Relaxed structures from a DFT study of Ir(cyclo[CCHCHCHCH])(CO)2 adsorbed on Al/Ir-terminated IrAl(110)

They can include metastable forms and reference structures, such as a clean host or a free molecule. Learned potentials proposed many of the starting structures, and made any amorphous part.

A slab (Al56C7H4Ir57O2), relaxed in rev-vdW-DF2 with the first 56 atoms held:
126
Lattice="14.7277 0 0 -4.9092 12.1497 0 0 0 25" pbc="T T F"
Al 3.682 0 6
Al 11.046 0 6
Ir 1.227 0.868 6
Ir 8.591 0.868 6
Al 6.137 1.736 6
Al 13.5 1.736 6
Ir 3.682 2.603 6
Ir 11.046 2.603 6
Al 1.227 3.471 6
Al 8.591 3.471 6
Ir -1.227 4.339 6
Ir 6.137 4.339 6
Al 3.682 5.207 6
Al 11.046 5.207 6
Ir 1.227 6.075 6
Ir 8.591 6.075 6
Al -1.227 6.943 6
Al 6.137 6.943 6
Ir 3.682 7.811 6
Ir 11.046 7.811 6
Al 1.227 8.678 6
Al 8.591 8.678 6
Ir -1.227 9.546 6
Ir 6.137 9.546 6
Al -3.682 10.414 6
Al 3.682 10.414 6
Ir 1.227 11.282 6
Ir 8.591 11.282 6
Al 0 0 8.126
Al 7.364 0 8.126
Ir 4.909 0.868 8.126
Ir 12.273 0.868 8.126
Al 2.455 1.736 8.126
Al 9.819 1.736 8.126
Ir 0 2.603 8.126
Ir 7.364 2.603 8.126
Al 4.909 3.471 8.126
Al 12.273 3.471 8.126
Ir 2.455 4.339 8.126
Ir 9.819 4.339 8.126
Al 0 5.207 8.126
Al 7.364 5.207 8.126
Ir -2.455 6.075 8.126
Ir 4.909 6.075 8.126
Al 2.455 6.943 8.126
Al 9.819 6.943 8.126
Ir 0 7.811 8.126
Ir 7.364 7.811 8.126
Al -2.455 8.678 8.126
Al 4.909 8.678 8.126
Ir 2.455 9.546 8.126
Ir 9.819 9.546 8.126
Al 0 10.414 8.126
Al 7.364 10.414 8.126
Ir -2.455 11.282 8.126
Ir 4.909 11.282 8.126
Ir 1.217 0.867 10.233
Ir 8.589 0.876 10.195
Ir 3.707 2.599 10.19
Ir 11.048 2.603 10.195
Ir -1.201 4.3 10.236
Ir 6.137 4.341 10.195
Al 3.69 5.224 10.245
Ir 1.225 6.08 10.192
Ir 8.591 6.069 10.192
Ir 3.684 7.814 10.189
Ir 11.04 7.813 10.188
Al 8.576 8.666 10.249
Ir 6.135 9.55 10.193
Ir -1.261 9.596 10.243
Al 3.681 10.423 10.249
Ir 1.207 11.313 10.215
Ir 8.583 11.28 10.197
Al 3.681 0.008 10.294
Al 6.151 1.747 10.278
Al 13.492 1.726 10.293
Al 1.236 3.486 10.287
Al 8.593 3.474 10.258
Al 11.048 5.206 10.266
Al -1.232 6.944 10.253
Al 6.135 6.944 10.267
Al 1.221 8.689 10.265
Al -3.705 10.411 10.284
Al 6.123 12.147 10.255
Ir 12.207 0.853 12.269
Al 2.536 1.884 12.321
Ir 7.378 2.627 12.275
Ir 9.803 4.338 12.271
Ir 2.501 4.422 12.262
Ir 4.901 6.083 12.271
Ir 12.267 6.082 12.266
Ir -0.025 7.82 12.258
Ir 7.362 7.805 12.269
Ir 9.772 9.482 12.264
Ir 2.488 9.563 12.252
Ir 4.9 11.278 12.271
Ir 4.893 0.842 12.375
Ir -0.032 2.662 12.447
Al -2.482 8.671 12.436
Ir -2.459 11.36 12.402
Al 7.384 0.018 12.462
Al 9.797 1.735 12.525
Al 4.945 3.498 12.498
Al 12.224 3.487 12.479
Al 7.355 5.225 12.515
Al 0.005 5.254 12.479
Al 9.803 6.904 12.527
Al 2.453 6.995 12.508
Al 4.922 8.676 12.519
Al 7.308 10.379 12.537
Al 9.666 12.019 12.46
Al 0.06 10.369 12.559
Ir 1.077 0.967 14.275
C -2.045 12.078 14.413
C 4.23 0.558 14.498
C 0.037 2.724 14.501
C -1.872 10.677 14.69
C 0.208 11.632 14.94
H 4.323 1.535 14.983
H -2.685 10.003 14.959
C -0.473 10.423 14.999
H 1.255 11.781 15.207
H -0.064 9.471 15.332
O -0.279 3.453 15.377
C 0.527 0.202 15.897
O -4.748 11.836 16.864

A slab (Al56C7H4Ir57O2), relaxed in rev-vdW-DF2 with the first 56 atoms held:
126
Lattice="14.7277 0 0 -4.9092 12.1497 0 0 0 25" pbc="T T F"
Al 3.682 0 6
Al 11.046 0 6
Ir 1.227 0.868 6
Ir 8.591 0.868 6
Al 6.137 1.736 6
Al 13.5 1.736 6
Ir 3.682 2.603 6
Ir 11.046 2.603 6
Al 1.227 3.471 6
Al 8.591 3.471 6
Ir -1.227 4.339 6
Ir 6.137 4.339 6
Al 3.682 5.207 6
Al 11.046 5.207 6
Ir 1.227 6.075 6
Ir 8.591 6.075 6
Al -1.227 6.943 6
Al 6.137 6.943 6
Ir 3.682 7.811 6
Ir 11.046 7.811 6
Al 1.227 8.678 6
Al 8.591 8.678 6
Ir -1.227 9.546 6
Ir 6.137 9.546 6
Al -3.682 10.414 6
Al 3.682 10.414 6
Ir 1.227 11.282 6
Ir 8.591 11.282 6
Al 0 0 8.126
Al 7.364 0 8.126
Ir 4.909 0.868 8.126
Ir 12.273 0.868 8.126
Al 2.455 1.736 8.126
Al 9.819 1.736 8.126
Ir 0 2.603 8.126
Ir 7.364 2.603 8.126
Al 4.909 3.471 8.126
Al 12.273 3.471 8.126
Ir 2.455 4.339 8.126
Ir 9.819 4.339 8.126
Al 0 5.207 8.126
Al 7.364 5.207 8.126
Ir -2.455 6.075 8.126
Ir 4.909 6.075 8.126
Al 2.455 6.943 8.126
Al 9.819 6.943 8.126
Ir 0 7.811 8.126
Ir 7.364 7.811 8.126
Al -2.455 8.678 8.126
Al 4.909 8.678 8.126
Ir 2.455 9.546 8.126
Ir 9.819 9.546 8.126
Al 0 10.414 8.126
Al 7.364 10.414 8.126
Ir -2.455 11.282 8.126
Ir 4.909 11.282 8.126
Ir 1.224 0.84 10.189
Ir 8.589 0.873 10.191
Al 13.485 1.732 10.243
Ir 3.687 2.613 10.233
Ir 11.046 2.602 10.192
Al 8.604 3.482 10.246
Ir -1.231 4.343 10.193
Ir 6.141 4.347 10.196
Ir 1.26 6.03 10.232
Ir 8.588 6.079 10.192
Ir 3.681 7.81 10.192
Ir 11.04 7.81 10.194
Ir -1.25 9.577 10.212
Ir 6.132 9.557 10.193
Ir 1.192 11.329 10.244
Ir 8.591 11.279 10.195
Al 3.676 0.003 10.295
Al 11.044 0.004 10.268
Al 6.146 1.757 10.285
Al 1.213 3.467 10.287
Al 3.695 5.213 10.293
Al 11.044 5.206 10.265
Al -1.229 6.944 10.251
Al 6.144 6.96 10.255
Al 1.222 8.683 10.261
Al 8.584 8.679 10.26
Al -3.698 10.399 10.283
Al 3.677 10.421 10.255
Ir -0.018 7.797 12.246
Ir 12.28 0.877 12.27
Al 2.288 1.708 12.321
Ir -0.094 2.584 12.261
Ir 7.441 2.628 12.262
Ir 9.816 4.34 12.267
Ir 4.95 6.138 12.268
Ir 12.263 6.081 12.27
Ir 7.363 7.828 12.272
Ir 9.786 9.526 12.277
Ir 2.463 9.572 12.259
Ir 4.904 11.289 12.271
Al 7.378 0.026 12.433
Ir 4.838 0.897 12.403
Ir 2.412 4.39 12.448
Ir -2.424 11.288 12.375
Al 9.86 1.737 12.522
Al 12.232 3.487 12.544
Al 5.087 3.577 12.464
Al -0.051 5.207 12.479
Al 7.412 5.257 12.54
Al 9.804 6.926 12.521
Al 2.458 6.995 12.454
Al -2.479 8.662 12.462
Al 4.922 8.716 12.53
Al 7.345 10.427 12.516
Al 9.789 12.114 12.496
Al 0.03 10.346 12.572
Ir 3.64 2.779 14.274
C 4.018 0.747 14.415
C 2.334 4.347 14.501
C -1.942 11.822 14.5
C 5.281 0.114 14.683
C -1.227 10.623 14.932
H 6.188 0.652 14.956
C 0.143 10.858 14.986
H -2.894 12.059 14.985
H -1.717 9.687 15.199
H 0.901 10.152 15.318
O 1.755 4.892 15.378
C 4.553 3.051 15.89
O 5.169 3.235 16.85

A slab (Al56C7H4Ir57O2), relaxed in rev-vdW-DF2 with the first 56 atoms held:
126
Lattice="14.7277 0 0 -4.9092 12.1497 0 0 0 25" pbc="T T F"
Al 3.682 0 6
Al 11.046 0 6
Ir 1.227 0.868 6
Ir 8.591 0.868 6
Al 6.137 1.736 6
Al 13.5 1.736 6
Ir 3.682 2.603 6
Ir 11.046 2.603 6
Al 1.227 3.471 6
Al 8.591 3.471 6
Ir -1.227 4.339 6
Ir 6.137 4.339 6
Al 3.682 5.207 6
Al 11.046 5.207 6
Ir 1.227 6.075 6
Ir 8.591 6.075 6
Al -1.227 6.943 6
Al 6.137 6.943 6
Ir 3.682 7.811 6
Ir 11.046 7.811 6
Al 1.227 8.678 6
Al 8.591 8.678 6
Ir -1.227 9.546 6
Ir 6.137 9.546 6
Al -3.682 10.414 6
Al 3.682 10.414 6
Ir 1.227 11.282 6
Ir 8.591 11.282 6
Al 0 0 8.126
Al 7.364 0 8.126
Ir 4.909 0.868 8.126
Ir 12.273 0.868 8.126
Al 2.455 1.736 8.126
Al 9.819 1.736 8.126
Ir 0 2.603 8.126
Ir 7.364 2.603 8.126
Al 4.909 3.471 8.126
Al 12.273 3.471 8.126
Ir 2.455 4.339 8.126
Ir 9.819 4.339 8.126
Al 0 5.207 8.126
Al 7.364 5.207 8.126
Ir -2.455 6.075 8.126
Ir 4.909 6.075 8.126
Al 2.455 6.943 8.126
Al 9.819 6.943 8.126
Ir 0 7.811 8.126
Ir 7.364 7.811 8.126
Al -2.455 8.678 8.126
Al 4.909 8.678 8.126
Ir 2.455 9.546 8.126
Ir 9.819 9.546 8.126
Al 0 10.414 8.126
Al 7.364 10.414 8.126
Ir -2.455 11.282 8.126
Ir 4.909 11.282 8.126
Ir 1.23 0.871 10.195
Ir 8.579 0.871 10.196
Ir 3.682 2.61 10.19
Ir 11.004 2.636 10.214
Ir 6.136 4.34 10.194
Ir -1.236 4.378 10.207
Ir 1.227 6.085 10.197
Ir 8.576 6.073 10.231
Ir 3.683 7.809 10.196
Ir 11.043 7.843 10.213
Ir -1.232 9.547 10.196
Ir 6.158 9.502 10.232
Ir 1.221 11.278 10.191
Ir 8.624 11.25 10.231
Al 3.683 0.006 10.262
Al 11.041 0.004 10.258
Al 6.129 1.73 10.264
Al 13.497 1.748 10.258
Al 1.229 3.481 10.259
Al 8.575 3.453 10.286
Al 3.677 5.207 10.258
Al 11.06 5.197 10.284
Al 6.122 6.933 10.287
Al -1.213 6.954 10.279
Al 1.226 8.681 10.261
Al 8.587 8.681 10.264
Al -3.67 10.431 10.29
Al 3.675 10.414 10.26
Al 9.878 6.918 12.218
Ir 4.899 0.868 12.273
Ir 12.266 0.882 12.254
Ir 0.027 2.619 12.265
Ir 7.33 2.58 12.288
Ir 2.46 4.35 12.27
Ir 4.878 6.058 12.278
Ir 0.017 7.828 12.284
Ir 2.437 9.552 12.269
Ir -2.432 11.305 12.281
Ir 4.877 11.293 12.264
Al 12.319 3.419 12.447
Ir 9.876 4.341 12.433
Al 7.316 5.151 12.411
Ir 12.284 6.023 12.383
Al -2.407 8.691 12.429
Al 7.292 10.501 12.447
Al 0.009 0.073 12.486
Al 9.807 1.723 12.505
Al 2.471 1.76 12.531
Al 4.877 3.45 12.532
Al 0.031 5.219 12.508
Al 2.446 6.946 12.522
Ir 7.306 7.858 12.483
Al 4.837 8.695 12.475
Ir 9.774 9.616 12.462
Al 0.013 10.436 12.529
Al 2.427 12.136 12.527
C 10.116 5.238 14.221
C 11.462 5.89 14.432
Ir 9.315 7.719 14.416
C 7.185 7.854 14.446
C 9.668 9.744 14.466
H 12.217 5.189 14.839
C 9.248 5.683 15.306
C 11.16 6.972 15.437
O 6.534 7.889 15.432
O 9.738 10.482 15.39
H 8.275 5.252 15.543
H -2.815 7.654 15.836
C 9.971 6.609 16.148
H 9.646 6.993 17.114

A slab (Al56C7H4Ir57O2), relaxed in rev-vdW-DF2 with the first 56 atoms held:
126
Lattice="14.7277 0 0 -4.9092 12.1497 0 0 0 25" pbc="T T F"
Al 3.682 0 6
Al 11.046 0 6
Ir 1.227 0.868 6
Ir 8.591 0.868 6
Al 6.137 1.736 6
Al 13.5 1.736 6
Ir 3.682 2.603 6
Ir 11.046 2.603 6
Al 1.227 3.471 6
Al 8.591 3.471 6
Ir -1.227 4.339 6
Ir 6.137 4.339 6
Al 3.682 5.207 6
Al 11.046 5.207 6
Ir 1.227 6.075 6
Ir 8.591 6.075 6
Al -1.227 6.943 6
Al 6.137 6.943 6
Ir 3.682 7.811 6
Ir 11.046 7.811 6
Al 1.227 8.678 6
Al 8.591 8.678 6
Ir -1.227 9.546 6
Ir 6.137 9.546 6
Al -3.682 10.414 6
Al 3.682 10.414 6
Ir 1.227 11.282 6
Ir 8.591 11.282 6
Al 0 0 8.126
Al 7.364 0 8.126
Ir 4.909 0.868 8.126
Ir 12.273 0.868 8.126
Al 2.455 1.736 8.126
Al 9.819 1.736 8.126
Ir 0 2.603 8.126
Ir 7.364 2.603 8.126
Al 4.909 3.471 8.126
Al 12.273 3.471 8.126
Ir 2.455 4.339 8.126
Ir 9.819 4.339 8.126
Al 0 5.207 8.126
Al 7.364 5.207 8.126
Ir -2.455 6.075 8.126
Ir 4.909 6.075 8.126
Al 2.455 6.943 8.126
Al 9.819 6.943 8.126
Ir 0 7.811 8.126
Ir 7.364 7.811 8.126
Al -2.455 8.678 8.126
Al 4.909 8.678 8.126
Ir 2.455 9.546 8.126
Ir 9.819 9.546 8.126
Al 0 10.414 8.126
Al 7.364 10.414 8.126
Ir -2.455 11.282 8.126
Ir 4.909 11.282 8.126
Ir 1.237 0.841 10.222
Ir 8.583 0.876 10.194
Ir 3.714 2.57 10.24
Ir 11.039 2.601 10.191
Ir 6.136 4.335 10.198
Ir -1.24 4.351 10.197
Ir 1.194 6.109 10.222
Ir 8.593 6.077 10.191
Ir 3.69 7.804 10.189
Ir 11.044 7.808 10.186
Ir 6.14 9.55 10.191
Ir -1.242 9.561 10.228
Al 3.707 10.427 10.231
Ir 1.213 11.317 10.214
Ir 8.588 11.281 10.194
Al 3.684 0.005 10.272
Al 11.044 0.004 10.264
Al 6.137 1.739 10.319
Al 13.493 1.742 10.258
Al 1.221 3.483 10.264
Al 8.588 3.475 10.26
Al 3.681 5.213 10.26
Al 11.04 5.202 10.268
Al -1.224 6.942 10.306
Al 6.141 6.943 10.268
Al 1.234 8.664 10.278
Al 8.585 8.676 10.254
Al -3.701 10.409 10.275
Ir 2.561 9.565 12.22
Ir 12.261 0.879 12.269
Ir -0.034 2.623 12.263
Ir 7.386 2.635 12.29
Ir 9.802 4.332 12.272
Ir 2.463 4.367 12.261
Ir 4.921 6.078 12.275
Ir 12.238 6.067 12.289
Ir 7.376 7.82 12.27
Ir 9.778 9.531 12.267
Al 0.09 10.35 12.274
Ir 4.917 11.287 12.27
Al 7.407 0.044 12.445
Al 2.39 1.838 12.442
Ir 0.074 7.8 12.439
Al -2.508 8.651 12.356
Ir -2.521 11.364 12.403
Al 14.654 0.017 12.48
Ir 4.839 0.853 12.516
Al 9.831 1.738 12.528
Al 4.925 3.505 12.509
Al 12.244 3.467 12.523
Al -0.008 5.202 12.518
Al 7.373 5.237 12.529
Al 2.496 6.949 12.498
Al 9.79 6.919 12.529
Al 4.962 8.674 12.525
Al 7.34 10.422 12.524
C -0.105 8.761 14.32
C -2.704 11.722 14.389
Ir -0.787 11.046 14.48
C 4.655 0.896 14.568
H 1.951 9.639 14.653
H -2.266 8.535 14.993
C 0.915 9.55 14.992
C -1.284 8.985 15.156
O -3.53 12.007 15.198
O 4.834 1.669 15.448
C 0.399 10.174 16.187
C -0.965 9.794 16.313
H 0.971 10.779 16.886
H -1.647 10.052 17.119
